Hf4N4At3Br (Fmm2)

Hf4N4At3Br was built from HfNAt (Pmmn; itself a constructed crystal) by replacing 25% of the At by Br in an ordered pattern.

Structure relaxed by r2SCAN+D3(BJ) in our DFT code. Relaxed separately: the hybrid HSE06+D3(BJ) (our DFT code) and rVV10 (our DFT code).

Computing times, on virtual CPUs of a shared AMD EPYC server
Method | k-points | One run
r2SCAN+D3(BJ) (our DFT code) | 5×5×5 | 2.8 min on 2 CPUs
rVV10 (our DFT code) | 5×5×5 | 2.6 min on 2 CPUs
LAK (VASP) | 5×5×5 | not given
DD-PBE0 (VASP) | 3×3×3 | not given
HSE06+D3(BJ) (our DFT code) | 3×3×3 | 2.5 min on 4 CPUs
One run is the wall time to compute the 12-atom cell from scratch, at fixed geometry with those k-points, plus any analysis of its bands, orbitals and charges, which differs between methods. One run of DD-PBE0 (VASP) leaves out the run for its permittivity. Semilocal runs correct the energies, forces and stresses of HSE06+D3(BJ) (our DFT code) for a coarse k-mesh, and a single run's time leaves them out.

The formation energy's elemental references include the Br2 molecule. Spin-orbit coupling splits the 6p bands of At by 2 eV or more, so the gaps, masses and densities of states of a method without it are rough. HSE06+D3(BJ) (our DFT code): In tests on layered crystals, this functional made a layer's own lattice about 1% too small, and put the layers about 3% too close. The HSE06+D3(BJ) k-mesh is coarse, which can put its gap about 0.05 eV off.

The crystal is orthorhombic (Fmm2). Its primitive cell in fractional coordinates:
a, b, c = 5.521, 5.521, 10.275 Å; α, β, γ = 103.98°, 103.98°, 95.78°
N 0.2609 0.7609 0.0217
N 0.7631 0.2631 0.0262
N 0.2354 0.2354 0.9707
N 0.7354 0.7354 0.9707
Hf 0.0428 0.0412 0.084
Hf 0.5412 0.5428 0.084
Hf 0.4573 0.9573 0.9106
Hf 0.9533 0.4533 0.9106
Br 0.5981 0.0981 0.6961
At 0.0801 0.5801 0.6602
At 0.9163 0.9163 0.3326
At 0.4163 0.4163 0.3326

Band gap (eV): r2SCAN+D3(BJ) gives 1.54, HSE06+D3(BJ) gives 2.09, rVV10 gives 1.26
Formation energy (eV/atom): r2SCAN+D3(BJ) gives −1.753, HSE06+D3(BJ) gives −1.684, rVV10 gives −1.521
Volume per atom (Å³): r2SCAN+D3(BJ) gives 24.22, HSE06+D3(BJ) gives 23.19, rVV10 gives 24.70
Bulk modulus (GPa): HSE06+D3(BJ) gives 49, rVV10 gives 44

In r2SCAN+D3(BJ) the gap is indirect; the valence edge is mainly At p; the conduction edge is mainly Hf d.

At 0 K, r2SCAN+D3(BJ) finds no imaginary vibration at the zone centre, though the machine-learned potential PET-MAD-S 1.6+D3(BJ) finds a vibration that is very soft or unstable.